Relaxed structures from a DFT study of these cases:
- Mo(CO)6 adsorbed on a full inhibitor layer of HCOOH (bound by HCOOH + NH2* → CHO2* + NH3; 4.3 per nm²) on amorphous Si3N4 with 4.3 NH2 and 4.3 NH per nm²
- the reaction [CHO2]* + Mo(CO)6 → [CHO2]Mo(CO)5* + CO at a full inhibitor layer of HCOOH (bound by HCOOH + NH2* → CHO2* + NH3; 4.3 per nm²) on amorphous Si3N4 with 4.3 NH2 and 4.3 NH per nm²
- the reaction Mo(CO)6 → Mo(CO)5* + CO at a full inhibitor layer of HCOOH (bound by HCOOH + NH2* → CHO2* + NH3; 4.3 per nm²) on amorphous Si3N4 with 4.3 NH2 and 4.3 NH per nm²
- the reaction Mo(CO)6 → MoC6O6(NH2)* (in which the surface's Si-N bond parts, with what it took from the surface in brackets) at a full inhibitor layer of HCOOH (bound by HCOOH + NH2* → CHO2* + NH3; 4.3 per nm²) on amorphous Si3N4 with 4.3 NH2 and 4.3 NH per nm²
- Mo(CO)6 adsorbed on a full inhibitor layer of HCOOH (bound by HCOOH + NH2* → CHO2* + NH3; 4.3 per nm²), less one molecule per cell, on amorphous Si3N4 with 4.3 NH2 and 4.3 NH per nm²
- the reaction [CHO2]* + Mo(CO)6 → [CHO2]Mo(CO)5* + CO at a full inhibitor layer of HCOOH (bound by HCOOH + NH2* → CHO2* + NH3; 4.3 per nm²), less one molecule per cell, on amorphous Si3N4 with 4.3 NH2 and 4.3 NH per nm²
- the reaction Mo(CO)6 → Mo(CO)5* + CO at a full inhibitor layer of HCOOH (bound by HCOOH + NH2* → CHO2* + NH3; 4.3 per nm²), less one molecule per cell, on amorphous Si3N4 with 4.3 NH2 and 4.3 NH per nm²
- the reaction Mo(CO)6 → MoC6O6(NH2)* (in which the surface's Si-N bond parts, with what it took from the surface in brackets) at a full inhibitor layer of HCOOH (bound by HCOOH + NH2* → CHO2* + NH3; 4.3 per nm²), less one molecule per cell, on amorphous Si3N4 with 4.3 NH2 and 4.3 NH per nm²

They can include metastable forms and reference structures, such as a clean host or a free molecule. Learned potentials proposed many of the starting structures, and made any amorphous part.

A slab (C11H23MoN41O16Si31), relaxed in r2SCAN+rVV10 with the first 39 atoms held:
123
Lattice="10.7284 0 0 0.5929 10.8538 0 0 0 27.5" pbc="T T F"
H 2.188 4.547 6
H 5.754 2.33 6.18
H 10.494 4.261 6.169
H 3.997 7.335 6.398
H 6.981 8.052 6.417
H 3.483 2.948 6.589
H 6.258 10.457 6.727
H 5.228 4.859 6.786
Si 1.007 4.577 6.898
H 1.956 8.568 7.009
H 10.335 1.802 7.178
N 3.734 6.919 7.282
Si 5.192 1.868 7.478
N 3.711 2.662 7.536
N 8.811 6.255 7.483
H 2.967 10.382 7.474
N 5.474 0.144 7.553
H 8.732 0.884 7.605
H 11.187 8.916 7.608
N 0.959 6.191 7.706
Si 7.428 7.49 7.714
N 8.138 0.096 7.828
Si 4.791 5.75 7.882
Si 2.231 7.385 7.867
N 10.335 8.554 8.019
N 1.193 3.546 8.275
Si 10.277 6.88 8.401
N 3.258 10.443 8.433
Si 10.619 2.415 8.501
N 6.178 6.616 8.522
Si 6.697 0.455 8.707
N 6.376 2.136 8.839
Si 2.889 3.427 8.774
Si 9.291 9.658 8.783
Si 8.696 4.95 8.914
N 7.897 8.588 8.904
N 9.094 3.269 8.985
N 3.942 4.813 9.137
N 2.371 7.853 9.543
Si 2.265 0.798 9.614
N 0.544 1.148 9.568
Si 3.479 9.263 9.64
Si 7.492 3.034 9.832
N 9.798 5.959 9.79
N 7.27 4.74 9.883
N 3.092 2.262 9.987
N 4.979 8.652 10.045
Si 6.64 8.915 10.038
Si 6.414 6.196 10.215
N 7.106 10.528 10.341
N 9.645 10.534 10.308
Si 3.928 5.088 10.829
N 3.412 10.565 10.812
Si 10.525 0.267 10.895
Si 1.961 7.067 11.105
N 7.038 7.58 11.083
N 4.999 6.293 11.23
N 2.293 5.335 11.267
N 7.778 2.467 11.457
Si 10.024 5.753 11.456
Si 8.429 10.333 11.507
Si 3.677 2.45 11.604
N 4.664 3.795 11.626
Si 4.692 7.939 11.647
N 0.959 9.684 11.607
N 11.105 7.053 11.747
N 10.508 4.112 11.834
N 3.024 7.993 12.148
N 4.752 1.254 12.179
N 10.481 1.359 12.279
Si 9.425 2.753 12.266
Si 1.443 4.229 12.318
N 8.955 8.849 12.331
Si 4.375 10.706 12.261
Si 10.632 8.572 12.42
Si 6.455 1.724 12.507
N 2.217 2.694 12.534
N 8.704 6.014 12.512
Si 7.924 7.505 12.507
H 4.914 4.104 12.563
N 5.264 9.27 12.639
Si 2.129 9.363 12.846
N 7.403 0.376 12.895
Si 1.294 1.394 13.198
H 8.656 5.413 13.326
N 2.932 10.836 13.316
H 5.352 9.137 13.64
H 7.852 10.662 13.727
O 6.25 2.784 13.801
O 9.03 3.185 13.821
O 1.391 4.896 13.882
O 7.011 7.446 13.918
N 0.848 8.801 13.865
O 3.623 5.153 14.134
C 2.5 5.187 14.565
H 0.949 8.095 14.577
O 0.734 1.768 14.727
H 8.845 1.402 14.826
C 5.699 2.298 14.939
C 8.857 2.49 14.966
O 5.521 1.129 15.146
C 7.175 8.1 15.075
O 7.836 9.09 15.237
O 9.686 6.402 15.533
H 5.45 3.109 15.632
H 2.253 5.478 15.596
O 2.599 2.554 15.731
C 1.44 2.249 15.764
H 6.596 7.611 15.872
O 8.722 3.045 16.016
O 3.372 8.204 15.958
C 10.358 6.908 16.307
H 0.792 2.337 16.648
C 2.429 8.054 16.59
O 10.455 10.68 16.713
C 10.813 9.663 17.078
Mo 0.756 7.828 17.754
C 1.407 5.979 18.364
O 1.759 4.939 18.674
C 9.847 7.689 18.995
C 1.773 8.737 19.296
O 8.945 7.615 19.687
O 2.324 9.236 20.16

A slab (C11H23MoN41O16Si31), relaxed in r2SCAN+rVV10 with the first 39 atoms held:
123
Lattice="10.7284 0 0 0.5929 10.8538 0 0 0 27.5" pbc="T T F"
H 2.188 4.547 6
H 5.754 2.33 6.18
H 10.494 4.261 6.169
H 3.997 7.335 6.398
H 6.981 8.052 6.417
H 3.483 2.948 6.589
H 6.258 10.457 6.727
H 5.228 4.859 6.786
Si 1.007 4.577 6.898
H 1.956 8.568 7.009
H 10.335 1.802 7.178
N 3.734 6.919 7.282
Si 5.192 1.868 7.478
N 3.711 2.662 7.536
N 8.811 6.255 7.483
H 2.967 10.382 7.474
N 5.474 0.144 7.553
H 8.732 0.884 7.605
H 11.187 8.916 7.608
N 0.959 6.191 7.706
Si 7.428 7.49 7.714
N 8.138 0.096 7.828
Si 4.791 5.75 7.882
Si 2.231 7.385 7.867
N 10.335 8.554 8.019
N 1.193 3.546 8.275
Si 10.277 6.88 8.401
N 3.258 10.443 8.433
Si 10.619 2.415 8.501
N 6.178 6.616 8.522
Si 6.697 0.455 8.707
N 6.376 2.136 8.839
Si 2.889 3.427 8.774
Si 9.291 9.658 8.783
Si 8.696 4.95 8.914
N 7.897 8.588 8.904
N 9.094 3.269 8.985
N 3.942 4.813 9.137
N 2.371 7.853 9.543
Si 2.264 0.797 9.616
N 0.542 1.146 9.573
Si 3.481 9.263 9.64
Si 7.492 3.035 9.828
N 9.798 5.958 9.788
N 7.268 4.741 9.879
N 3.091 2.261 9.988
N 4.979 8.647 10.041
Si 6.64 8.914 10.04
Si 6.416 6.197 10.215
N 7.107 10.528 10.342
N 9.647 10.526 10.312
Si 3.929 5.091 10.829
N 3.413 10.563 10.812
Si 10.525 0.264 10.903
Si 1.956 7.072 11.105
N 7.049 7.578 11.082
N 5.003 6.295 11.232
N 2.294 5.341 11.264
N 7.776 2.474 11.453
Si 10.023 5.754 11.452
Si 8.429 10.329 11.507
Si 3.672 2.452 11.606
N 4.663 3.796 11.628
Si 4.687 7.941 11.647
N 0.954 9.685 11.628
N 11.099 7.057 11.747
N 10.513 4.116 11.832
N 3.021 7.994 12.149
N 4.747 1.256 12.184
N 10.475 1.363 12.284
Si 9.425 2.763 12.262
Si 1.446 4.237 12.32
Si 4.371 10.704 12.266
Si 10.628 8.569 12.44
N 8.949 8.858 12.36
Si 6.448 1.736 12.497
N 2.214 2.699 12.534
N 8.692 5.994 12.502
Si 7.932 7.497 12.506
H 4.901 4.106 12.568
N 5.265 9.272 12.63
N 7.403 0.391 12.886
Si 2.127 9.357 12.863
Si 1.293 1.398 13.199
N 2.926 10.839 13.317
H 8.733 5.445 13.353
H 5.438 9.124 13.617
H 7.836 10.702 13.724
O 6.24 2.773 13.81
O 9.023 3.204 13.814
O 1.398 4.925 13.874
O 6.99 7.532 13.914
N 0.851 8.783 13.879
O 3.631 5.183 14.107
C 2.508 5.263 14.535
H 0.917 8.079 14.599
O 0.741 1.8 14.727
H 8.89 1.397 14.769
C 8.849 2.478 14.938
C 5.749 2.255 14.959
C 7.581 7.43 15.113
O 5.641 1.076 15.169
O 8.77 7.355 15.281
H 2.266 5.633 15.54
C 1.469 2.331 15.728
O 2.651 2.531 15.691
H 5.475 3.048 15.662
H 6.837 7.424 15.921
O 3.354 8.837 15.905
O 9.481 10.197 15.922
O 8.656 2.997 15.998
H 0.818 2.567 16.58
C 2.458 8.906 16.615
C 10.281 9.736 16.591
O 10.903 5.939 17.087
C 0.404 7.018 17.376
Mo 0.894 8.937 17.941
C 1.405 10.839 18.522
O 1.097 1.042 18.847
C 10.084 8.905 19.307
C 2.148 8.177 19.374
O 9.236 8.879 20.069
O 2.836 7.759 20.184

A slab (C11H23MoN41O16Si31), relaxed in r2SCAN+rVV10 with the first 39 atoms held:
123
Lattice="10.7284 0 0 0.5929 10.8538 0 0 0 27.5" pbc="T T F"
H 2.188 4.547 6
H 5.754 2.33 6.18
H 10.494 4.261 6.169
H 3.997 7.335 6.398
H 6.981 8.052 6.417
H 3.483 2.948 6.589
H 6.258 10.457 6.727
H 5.228 4.859 6.786
Si 1.007 4.577 6.898
H 1.956 8.568 7.009
H 10.335 1.802 7.178
N 3.734 6.919 7.282
Si 5.192 1.868 7.478
N 3.711 2.662 7.536
N 8.811 6.255 7.483
H 2.967 10.382 7.474
N 5.474 0.144 7.553
H 8.732 0.884 7.605
H 11.187 8.916 7.608
N 0.959 6.191 7.706
Si 7.428 7.49 7.714
N 8.138 0.096 7.828
Si 4.791 5.75 7.882
Si 2.231 7.385 7.867
N 10.335 8.554 8.019
N 1.193 3.546 8.275
Si 10.277 6.88 8.401
N 3.258 10.443 8.433
Si 10.619 2.415 8.501
N 6.178 6.616 8.522
Si 6.697 0.455 8.707
N 6.376 2.136 8.839
Si 2.889 3.427 8.774
Si 9.291 9.658 8.783
Si 8.696 4.95 8.914
N 7.897 8.588 8.904
N 9.094 3.269 8.985
N 3.942 4.813 9.137
N 2.371 7.853 9.543
Si 2.264 0.797 9.616
N 0.543 1.147 9.572
Si 3.481 9.263 9.64
Si 7.491 3.035 9.828
N 9.798 5.958 9.789
N 7.268 4.741 9.879
N 3.09 2.261 9.988
N 4.979 8.647 10.041
Si 6.639 8.914 10.04
Si 6.416 6.197 10.215
N 7.107 10.528 10.341
N 9.647 10.529 10.31
Si 3.929 5.091 10.829
N 3.413 10.564 10.812
Si 10.526 0.264 10.903
Si 1.956 7.072 11.106
N 7.048 7.579 11.083
N 5.002 6.294 11.232
N 2.293 5.34 11.265
N 7.776 2.473 11.453
Si 10.023 5.754 11.453
Si 8.429 10.332 11.505
Si 3.672 2.452 11.606
N 4.663 3.795 11.628
Si 4.687 7.94 11.647
N 0.956 9.684 11.625
N 11.098 7.057 11.748
N 10.513 4.115 11.834
N 3.021 7.993 12.148
N 4.747 1.255 12.182
N 10.476 1.363 12.283
Si 9.426 2.762 12.262
Si 1.447 4.236 12.321
Si 4.372 10.703 12.266
Si 10.627 8.571 12.439
N 8.949 8.86 12.353
Si 6.447 1.738 12.496
N 2.215 2.698 12.536
N 8.692 5.997 12.503
Si 7.933 7.499 12.506
H 4.896 4.107 12.569
N 5.265 9.271 12.631
N 7.403 0.393 12.886
Si 2.128 9.356 12.863
Si 1.292 1.397 13.199
H 8.717 5.436 13.348
N 2.927 10.838 13.318
H 5.424 9.118 13.62
H 7.821 10.699 13.717
O 6.237 2.777 13.807
O 9.019 3.203 13.813
O 1.401 4.923 13.876
O 7.007 7.543 13.924
N 0.849 8.789 13.878
O 3.636 5.17 14.11
C 2.513 5.254 14.537
H 0.901 8.096 14.61
O 0.74 1.788 14.73
H 8.89 1.405 14.787
C 8.829 2.487 14.941
C 5.735 2.26 14.952
C 7.624 7.509 15.115
O 5.618 1.081 15.158
O 8.817 7.48 15.263
H 2.272 5.624 15.543
C 1.475 2.286 15.741
O 2.652 2.507 15.697
H 5.463 3.053 15.656
O 3.572 8.61 15.652
H 6.894 7.515 15.935
O 8.61 3.017 15.99
O 9.846 10.31 16.163
C 2.756 8.722 16.45
H 0.834 2.469 16.616
C 10.673 9.786 16.746
O 10.933 5.971 17.127
C 0.594 7.007 17.405
Mo 1.351 8.847 17.933
C 2.123 10.669 18.485
O 1.965 0.824 18.794
C 2.669 7.926 19.203
C 10.721 8.945 19.476
O 3.398 7.417 19.918
O 9.971 8.991 20.333

A slab (C5H23N41O10Si31), relaxed in r2SCAN+rVV10 with the first 39 atoms held:
110
Lattice="10.7284 0 0 0.5929 10.8538 0 0 0 25" pbc="T T F"
H 2.188 4.547 6
H 5.754 2.33 6.18
H 10.494 4.261 6.169
H 3.997 7.335 6.398
H 6.981 8.052 6.418
H 3.483 2.948 6.589
H 6.258 10.457 6.727
H 5.228 4.859 6.786
Si 1.007 4.577 6.898
H 1.956 8.568 7.009
H 10.335 1.802 7.179
N 3.734 6.919 7.282
Si 5.192 1.868 7.478
N 3.711 2.662 7.536
N 8.811 6.255 7.483
H 2.967 10.382 7.474
N 5.474 0.144 7.553
H 8.732 0.884 7.606
H 11.187 8.916 7.608
N 0.959 6.191 7.706
Si 7.428 7.49 7.714
N 8.138 0.096 7.828
Si 4.791 5.75 7.882
Si 2.231 7.385 7.867
N 10.335 8.554 8.019
N 1.193 3.546 8.275
Si 10.277 6.88 8.401
N 3.258 10.443 8.433
Si 10.619 2.415 8.501
N 6.178 6.616 8.522
Si 6.697 0.455 8.707
N 6.376 2.136 8.839
Si 2.889 3.427 8.774
Si 9.291 9.658 8.783
Si 8.696 4.95 8.914
N 7.897 8.588 8.904
N 9.094 3.269 8.985
N 3.942 4.813 9.137
N 2.371 7.853 9.543
Si 2.269 0.802 9.616
N 0.545 1.143 9.565
Si 3.475 9.266 9.638
Si 7.493 3.033 9.831
N 9.808 5.947 9.79
N 7.276 4.746 9.9
N 3.095 2.268 9.994
N 4.976 8.653 10.019
Si 6.634 8.927 10.034
Si 6.411 6.205 10.211
N 7.116 10.533 10.341
N 9.657 10.512 10.31
Si 3.922 5.096 10.821
N 3.412 10.567 10.812
Si 10.537 0.249 10.898
Si 1.953 7.078 11.107
N 7.02 7.595 11.093
N 4.99 6.304 11.211
N 2.292 5.341 11.272
N 7.777 2.464 11.45
Si 10.016 5.755 11.466
Si 8.439 10.316 11.508
Si 3.677 2.46 11.618
N 4.651 3.814 11.64
Si 4.695 7.951 11.628
N 0.964 9.674 11.632
N 11.095 7.054 11.749
N 10.487 4.11 11.864
N 3.031 7.995 12.147
N 4.75 1.26 12.188
N 10.494 1.354 12.267
Si 9.424 2.729 12.264
Si 1.432 4.236 12.323
Si 4.367 10.714 12.267
N 8.967 8.843 12.359
Si 6.459 1.718 12.516
N 2.213 2.709 12.533
H 5.051 4.103 12.529
Si 7.922 7.522 12.512
Si 10.647 8.563 12.46
N 8.725 6.042 12.555
N 5.261 9.284 12.61
N 7.388 0.355 12.876
Si 2.132 9.359 12.878
H 8.221 5.267 12.967
Si 1.291 1.402 13.203
N 2.928 10.846 13.319
H 5.625 9.204 13.55
O 6.238 2.784 13.787
O 8.895 2.933 13.814
O 1.377 4.982 13.835
H 7.972 10.754 13.777
N 0.869 8.773 13.895
O 7.089 7.671 13.98
O 6.078 5.659 14.058
H 3.412 5.063 14.168
C 2.443 5.485 14.485
C 6.351 6.718 14.562
H 0.996 8.079 14.622
O 0.757 1.834 14.727
H 10.008 4.42 14.69
C 9.191 3.708 14.873
C 5.895 2.291 14.996
O 5.801 1.117 15.233
O 2.336 6.314 15.343
O 2.745 2.507 15.573
H 6.015 7.031 15.559
C 1.572 2.297 15.699
H 5.719 3.099 15.712
O 8.589 3.619 15.903
H 0.999 2.468 16.621

A slab (C5H23N41O10Si31), relaxed in r2SCAN+rVV10 with the first 39 atoms held:
110
Lattice="10.7284 0 0 0.5929 10.8538 0 0 0 25" pbc="T T F"
H 2.188 4.547 6
H 5.754 2.33 6.18
H 10.494 4.261 6.169
H 3.997 7.335 6.398
H 6.981 8.052 6.418
H 3.483 2.948 6.589
H 6.258 10.457 6.727
H 5.228 4.859 6.786
Si 1.007 4.577 6.898
H 1.956 8.568 7.009
H 10.335 1.802 7.179
N 3.734 6.919 7.282
Si 5.192 1.868 7.478
N 3.711 2.662 7.536
N 8.811 6.255 7.483
H 2.967 10.382 7.474
N 5.474 0.144 7.553
H 8.732 0.884 7.606
H 11.187 8.916 7.608
N 0.959 6.191 7.706
Si 7.428 7.49 7.714
N 8.138 0.096 7.828
Si 4.791 5.75 7.882
Si 2.231 7.385 7.867
N 10.335 8.554 8.019
N 1.193 3.546 8.275
Si 10.277 6.88 8.401
N 3.258 10.443 8.433
Si 10.619 2.415 8.501
N 6.178 6.616 8.522
Si 6.697 0.455 8.707
N 6.376 2.136 8.839
Si 2.889 3.427 8.774
Si 9.291 9.658 8.783
Si 8.696 4.95 8.914
N 7.897 8.588 8.904
N 9.094 3.269 8.985
N 3.942 4.813 9.137
N 2.371 7.853 9.543
Si 2.27 0.802 9.616
N 0.547 1.144 9.563
Si 3.477 9.266 9.638
Si 7.491 3.036 9.829
N 9.801 5.951 9.791
N 7.268 4.742 9.883
N 3.095 2.27 9.997
N 4.978 8.656 10.026
Si 6.636 8.923 10.036
Si 6.413 6.2 10.213
N 7.113 10.533 10.341
N 9.653 10.523 10.309
Si 3.92 5.096 10.821
N 3.415 10.568 10.811
Si 10.536 0.256 10.897
Si 1.956 7.077 11.108
N 7.029 7.589 11.088
N 4.986 6.305 11.201
N 2.292 5.34 11.281
N 7.774 2.474 11.458
Si 10.006 5.764 11.463
Si 8.437 10.319 11.507
Si 3.673 2.466 11.622
N 4.653 3.816 11.641
Si 4.695 7.947 11.632
N 0.961 9.68 11.629
N 11.099 7.056 11.743
N 10.478 4.118 11.883
N 3.031 7.997 12.149
N 4.746 1.265 12.198
N 10.496 1.364 12.262
Si 9.418 2.742 12.265
Si 1.426 4.244 12.34
Si 4.367 10.711 12.266
Si 10.638 8.565 12.45
N 8.957 8.853 12.356
Si 6.455 1.72 12.504
N 2.212 2.716 12.541
H 5.049 4.122 12.526
N 8.684 6.017 12.51
Si 7.923 7.508 12.51
N 5.267 9.281 12.615
N 7.385 0.363 12.877
Si 2.126 9.358 12.874
Si 1.291 1.404 13.198
N 2.927 10.844 13.317
H 8.767 5.522 13.406
H 5.594 9.19 13.568
O 6.24 2.787 13.792
O 1.353 4.984 13.85
H 7.931 10.732 13.761
O 8.972 2.802 13.867
N 0.86 8.776 13.889
O 7.138 7.648 14.002
O 5.862 5.784 14.088
H 3.387 5.123 14.179
C 2.405 5.507 14.503
C 6.359 6.744 14.613
H 0.984 8.073 14.609
O 0.785 1.828 14.741
C 5.795 2.309 14.969
C 8.894 3.542 14.953
O 8.899 4.747 15.005
O 5.741 1.14 15.245
O 2.278 6.32 15.375
O 2.792 2.493 15.549
H 5.504 3.127 15.639
C 1.618 2.293 15.687
H 6.211 7.014 15.668
H 8.802 2.911 15.848
H 1.067 2.481 16.619

A slab (C11H23MoN41O16Si31), relaxed in r2SCAN+rVV10 with the first 39 atoms held:
123
Lattice="10.7284 0 0 0.5929 10.8538 0 0 0 27.5" pbc="T T F"
H 2.188 4.547 6
H 5.754 2.33 6.18
H 10.494 4.261 6.169
H 3.997 7.335 6.398
H 6.981 8.052 6.417
H 3.483 2.948 6.589
H 6.258 10.457 6.727
H 5.228 4.859 6.786
Si 1.007 4.577 6.898
H 1.956 8.568 7.009
H 10.335 1.802 7.178
N 3.734 6.919 7.282
Si 5.192 1.868 7.478
N 3.711 2.662 7.536
N 8.811 6.255 7.483
H 2.967 10.382 7.474
N 5.474 0.144 7.553
H 8.732 0.884 7.605
H 11.187 8.916 7.608
N 0.959 6.191 7.706
Si 7.428 7.49 7.714
N 8.138 0.096 7.828
Si 4.791 5.75 7.882
Si 2.231 7.385 7.867
N 10.335 8.554 8.019
N 1.193 3.546 8.275
Si 10.277 6.88 8.401
N 3.258 10.443 8.433
Si 10.619 2.415 8.501
N 6.178 6.616 8.522
Si 6.697 0.455 8.707
N 6.376 2.136 8.839
Si 2.889 3.427 8.774
Si 9.291 9.658 8.783
Si 8.696 4.95 8.914
N 7.897 8.588 8.904
N 9.094 3.269 8.985
N 3.942 4.813 9.137
N 2.371 7.853 9.543
Si 2.258 0.799 9.619
N 0.535 1.141 9.578
Si 3.473 9.269 9.643
Si 7.492 3.033 9.835
N 9.809 5.945 9.79
N 7.276 4.747 9.899
N 3.091 2.264 9.988
N 4.976 8.663 10.025
Si 6.635 8.927 10.033
Si 6.416 6.208 10.212
N 7.121 10.531 10.341
N 9.662 10.485 10.324
Si 3.928 5.097 10.82
N 3.385 10.563 10.823
Si 10.523 0.26 10.923
Si 1.957 7.067 11.093
N 7.032 7.598 11.087
N 4.991 6.309 11.21
N 2.293 5.335 11.252
N 7.773 2.464 11.454
Si 10.015 5.754 11.465
Si 8.436 10.299 11.52
Si 3.679 2.456 11.607
N 4.649 3.813 11.639
Si 4.695 7.956 11.631
N 11.099 7.053 11.733
N 0.926 9.702 11.728
N 10.496 4.119 11.877
N 3.023 8 12.123
N 4.743 1.252 12.167
N 10.481 1.369 12.285
Si 9.412 2.747 12.283
Si 1.441 4.23 12.315
Si 4.357 10.713 12.278
N 8.963 8.831 12.405
Si 6.451 1.708 12.515
N 2.213 2.698 12.522
H 5.066 4.101 12.522
Si 7.904 7.507 12.528
Si 10.638 8.531 12.478
N 8.729 6.039 12.555
N 5.244 9.282 12.626
N 7.372 0.342 12.873
Si 2.147 9.342 12.888
H 8.261 5.27 13.016
Si 1.286 1.41 13.215
N 2.913 10.839 13.341
H 5.566 9.187 13.582
O 6.231 2.753 13.797
O 8.874 3.001 13.813
O 1.497 5.005 13.814
H 7.966 10.76 13.783
O 6.999 7.62 13.933
N 0.943 8.573 13.936
O 6.112 5.553 14.004
H 1.271 7.647 14.225
H 3.449 4.562 14.324
C 2.685 5.35 14.365
C 6.287 6.634 14.505
O 0.759 1.864 14.731
H 10.074 4.408 14.712
C 9.213 3.747 14.89
O 2.864 6.424 14.864
C 5.787 2.243 14.967
O 5.553 1.077 15.13
H 5.873 6.953 15.466
O 2.723 2.613 15.566
O 8.53 0.672 15.691
C 1.561 2.364 15.703
H 5.675 3.027 15.722
C 9.839 10.63 15.764
O 8.603 3.688 15.911
C 9.427 7.723 16.11
O 8.596 6.934 16.21
Mo 10.992 9.013 16.208
H 0.984 2.521 16.624
C 6.13 9.393 16.579
C 1.949 10.109 16.595
O 2.895 10.662 16.931
C 1.26 7.412 17.007
O 6.599 9.867 17.484
O 1.721 6.547 17.598
C 10.427 9.366 18.053
O 10.083 9.588 19.128

A slab (C10H23MoN41O15Si31), relaxed in r2SCAN+rVV10 with the first 39 atoms held:
121
Lattice="10.7284 0 0 0.5929 10.8538 0 0 0 27.5" pbc="T T F"
H 2.188 4.547 6
H 5.754 2.33 6.18
H 10.494 4.261 6.169
H 3.997 7.335 6.398
H 6.981 8.052 6.417
H 3.483 2.948 6.589
H 6.258 10.457 6.727
H 5.228 4.859 6.786
Si 1.007 4.577 6.898
H 1.956 8.568 7.009
H 10.335 1.802 7.178
N 3.734 6.919 7.282
Si 5.192 1.868 7.478
N 3.711 2.662 7.536
N 8.811 6.255 7.483
H 2.967 10.382 7.474
N 5.474 0.144 7.553
H 8.732 0.884 7.605
H 11.187 8.916 7.608
N 0.959 6.191 7.706
Si 7.428 7.49 7.714
N 8.138 0.096 7.828
Si 4.791 5.75 7.882
Si 2.231 7.385 7.867
N 10.335 8.554 8.019
N 1.193 3.546 8.275
Si 10.277 6.88 8.401
N 3.258 10.443 8.433
Si 10.619 2.415 8.501
N 6.178 6.616 8.522
Si 6.697 0.455 8.707
N 6.376 2.136 8.839
Si 2.889 3.427 8.774
Si 9.291 9.658 8.783
Si 8.696 4.95 8.914
N 7.897 8.588 8.904
N 9.094 3.269 8.985
N 3.942 4.813 9.137
N 2.371 7.853 9.543
Si 2.259 0.8 9.619
N 0.536 1.143 9.578
Si 3.473 9.268 9.642
Si 7.491 3.033 9.837
N 9.808 5.946 9.79
N 7.276 4.747 9.899
N 3.093 2.264 9.988
N 4.976 8.66 10.02
Si 6.635 8.928 10.033
Si 6.416 6.208 10.212
N 7.122 10.532 10.341
N 9.662 10.488 10.322
Si 3.929 5.096 10.82
N 3.386 10.563 10.822
Si 10.523 0.262 10.923
Si 1.958 7.066 11.092
N 7.029 7.599 11.09
N 4.993 6.307 11.211
N 2.293 5.335 11.251
N 7.77 2.467 11.458
Si 10.015 5.755 11.466
Si 8.438 10.3 11.517
Si 3.679 2.455 11.608
N 4.65 3.813 11.642
Si 4.697 7.954 11.628
N 11.1 7.054 11.732
N 0.927 9.703 11.725
N 10.496 4.12 11.879
N 3.025 8.001 12.12
N 4.743 1.252 12.166
N 10.479 1.371 12.286
Si 9.411 2.749 12.285
Si 1.442 4.231 12.316
Si 4.356 10.715 12.276
N 8.966 8.832 12.401
Si 6.451 1.707 12.521
N 2.213 2.699 12.519
H 5.061 4.1 12.528
Si 7.905 7.511 12.529
Si 10.64 8.532 12.475
N 8.728 6.042 12.558
N 5.244 9.284 12.618
N 7.376 0.341 12.872
Si 2.148 9.342 12.885
H 8.259 5.272 13.017
Si 1.286 1.411 13.214
N 2.912 10.839 13.339
H 5.609 9.2 13.558
O 6.221 2.727 13.82
O 8.87 3.01 13.813
O 1.503 5.005 13.814
H 7.978 10.762 13.784
O 7.008 7.638 13.942
N 0.944 8.573 13.933
O 6.119 5.572 14.028
H 1.27 7.646 14.22
H 3.449 4.553 14.337
C 2.692 5.348 14.364
C 6.303 6.651 14.526
O 0.765 1.866 14.732
H 10.097 4.39 14.72
O 2.879 6.428 14.848
C 9.212 3.759 14.889
C 5.799 2.179 14.986
O 5.59 1.005 15.125
H 5.906 6.966 15.496
O 2.74 2.595 15.558
O 8.603 0.709 15.687
C 1.577 2.354 15.702
H 5.683 2.945 15.758
C 9.894 10.655 15.775
O 8.581 3.732 15.898
C 9.424 7.773 16.144
Mo 11.024 9.02 16.213
O 8.568 7.016 16.272
H 1.009 2.509 16.628
C 2.009 10.086 16.57
O 2.963 10.631 16.895
C 1.256 7.388 16.99
O 1.696 6.5 17.563
C 10.506 9.396 18.066
O 10.196 9.623 19.151
